Relaxed surfaces of BaNiO2 (Cmcm)

Miller indices refer to the conventional cell with roughly a = 5.7 Å, b = 9.2 Å, c = 4.8 Å. A slab's termination, or an adsorbate's site, needn't be the most stable one. Unless it was free, the lattice is the bulk crystal's, which may come from another functional.

A (010) slab (4 Ba, 4 Ni and 8 O atoms), relaxed in r2SCAN:
16
Lattice="4.7501 0 0 0 5.7073 0 0 0 23.298" pbc="T T F"
Ba 1.188 0 8.041
O 3.563 1.586 8.627
O 3.563 4.121 8.627
Ni 2.382 2.854 9.308
Ni 4.743 2.854 9.308
O 1.188 1.579 10.04
O 1.188 4.128 10.04
Ba 3.563 0 10.822
Ba 1.188 2.854 12.476
O 3.563 1.274 13.258
O 3.563 4.433 13.258
Ni 0.007 0 13.99
Ni 2.368 0 13.99
O 1.188 1.268 14.671
O 1.188 4.44 14.671
Ba 3.563 2.854 15.257

A (010) slab with O added as an adsorbate (8 Ba, 8 Ni and 17 O atoms, net moment 2 μB), relaxed in r2SCAN with the first 16 atoms held:
33
Lattice="4.7501 5.7073 0 -4.7501 5.7073 0 0 0 23.298" pbc="T T F"
Ba -3.563 5.707 6.791
Ba 1.188 5.707 6.791
O -1.188 1.586 7.377
O -1.188 4.121 7.377
O -1.188 7.293 7.377
O -1.188 9.829 7.377
Ni -2.368 2.854 8.058
Ni -0.007 2.854 8.058
Ni -2.368 8.561 8.058
Ni -0.007 8.561 8.058
O 1.188 1.579 8.79
O 1.188 4.128 8.79
O 1.188 7.286 8.79
O 1.188 9.835 8.79
Ba -1.188 5.707 9.572
Ba 3.563 5.707 9.572
Ba 1.209 2.863 11.247
Ba 1.217 8.551 11.247
O -1.228 4.427 11.986
O 3.507 4.437 12.024
O -1.227 6.985 11.987
O 3.507 6.978 12.023
Ni -2.412 5.707 12.684
Ni -0.051 5.706 12.693
Ni 4.728 5.707 12.832
Ni 2.299 5.706 12.86
O -3.547 4.436 13.389
O 1.075 4.436 13.416
O -3.546 6.979 13.389
O 1.073 6.979 13.418
Ba -1.154 8.744 14.147
Ba -1.157 2.663 14.154
O 3.531 5.71 14.401

A (010) slab with O added as an adsorbate (8 Ba, 8 Ni and 17 O atoms, net moment 2 μB), relaxed in r2SCAN with the first 16 atoms held:
33
Lattice="4.7501 5.7073 0 -4.7501 5.7073 0 0 0 23.298" pbc="T T F"
Ba -3.563 5.707 6.791
Ba 1.188 5.707 6.791
O -1.188 1.586 7.377
O -1.188 4.121 7.377
O -1.188 7.293 7.377
O -1.188 9.829 7.377
Ni -2.368 2.854 8.058
Ni -0.007 2.854 8.058
Ni -2.368 8.561 8.058
Ni -0.007 8.561 8.058
O 1.188 1.579 8.79
O 1.188 4.128 8.79
O 1.188 7.286 8.79
O 1.188 9.835 8.79
Ba -1.188 5.707 9.572
Ba 3.563 5.707 9.572
Ba 1.383 2.855 11.433
Ba 1.143 8.562 11.358
O 3.459 4.468 11.941
O -1.292 6.949 11.942
O -1.292 4.45 11.997
O 3.458 6.967 11.998
Ni -2.474 5.706 12.716
Ni -0.11 5.722 12.69
Ni 2.276 5.711 12.716
Ni 4.64 5.695 12.69
O -3.664 4.474 13.358
O 1.063 4.514 13.377
O -3.687 6.903 13.377
O 1.085 6.944 13.357
Ba -0.955 2.855 14.364
Ba 0.049 8.561 15.161
O 2.101 8.559 15.928

A (010) slab (8 Ba, 8 Ni and 16 O atoms), relaxed in r2SCAN with the first 16 atoms held:
32
Lattice="4.7501 5.7073 0 -4.7501 5.7073 0 0 0 23.298" pbc="T T F"
Ba -3.563 5.707 6.791
Ba 1.188 5.707 6.791
O -1.188 1.586 7.377
O -1.188 4.121 7.377
O -1.188 7.293 7.377
O -1.188 9.829 7.377
Ni -2.368 2.854 8.058
Ni -0.007 2.854 8.058
Ni -2.368 8.561 8.058
Ni -0.007 8.561 8.058
O 1.188 1.579 8.79
O 1.188 4.128 8.79
O 1.188 7.286 8.79
O 1.188 9.835 8.79
Ba -1.188 5.707 9.572
Ba 3.563 5.707 9.572
Ba 1.206 2.853 11.225
Ba 1.204 8.561 11.228
O -1.229 4.432 12.008
O 3.521 4.434 12.01
O -1.229 6.981 12.006
O 3.522 6.982 12.012
Ni -2.424 5.706 12.744
Ni -0.033 5.708 12.736
Ni 2.326 5.708 12.746
Ni 4.716 5.707 12.739
O -3.607 4.44 13.421
O 1.144 4.44 13.42
O -3.605 6.974 13.421
O 1.142 6.974 13.42
Ba -1.153 2.856 14.008
Ba -1.158 8.559 14.005
